Relaxed crystal structures

Zr3Ga (Pm-3n), relaxed in r2SCAN:
{"group": "Pm-3n", "cell": {"a": 5.5}, "sites": [["Zr", "6c", 0.25, 0, 0.5], ["Ga", "2a", 0, 0, 0]]}

Zr3Zn (Pm-3n), relaxed in r2SCAN:
{"group": "Pm-3n", "cell": {"a": 5.485}, "sites": [["Zr", "6c", 0.25, 0, 0.5], ["Zn", "2a", 0, 0, 0]]}

Zr3Sn (I4/mmm), relaxed in r2SCAN:
{"group": "I4/mmm", "cell": {"a": 4.349, "c": 9.55}, "sites": [["Sn", "2a", 0, 0, 0], ["Zr", "2b", 0, 0, 0.5], ["Zr", "4d", 0, 0.5, 0.25]]}

Zr3In (I4/mmm), relaxed in r2SCAN:
{"group": "I4/mmm", "cell": {"a": 4.371, "c": 9.434}, "sites": [["In", "2a", 0, 0, 0], ["Zr", "2b", 0, 0, 0.5], ["Zr", "4d", 0, 0.5, 0.25]]}

Zr3Au (Pm-3n), relaxed in LAK:
{"group": "Pm-3n", "cell": {"a": 5.603}, "sites": [["Zr", "6c", 0.25, 0, 0.5], ["Au", "2a", 0, 0, 0]]}

Zr3Ir (Pm-3n), relaxed in r2SCAN:
{"group": "Pm-3n", "cell": {"a": 5.405}, "sites": [["Zr", "6c", 0.25, 0, 0.5], ["Ir", "2a", 0, 0, 0]]}

Zr3Hg (Pm-3n), relaxed in r2SCAN:
{"group": "Pm-3n", "cell": {"a": 5.584}, "sites": [["Zr", "6c", 0.25, 0, 0.5], ["Hg", "2a", 0, 0, 0]]}
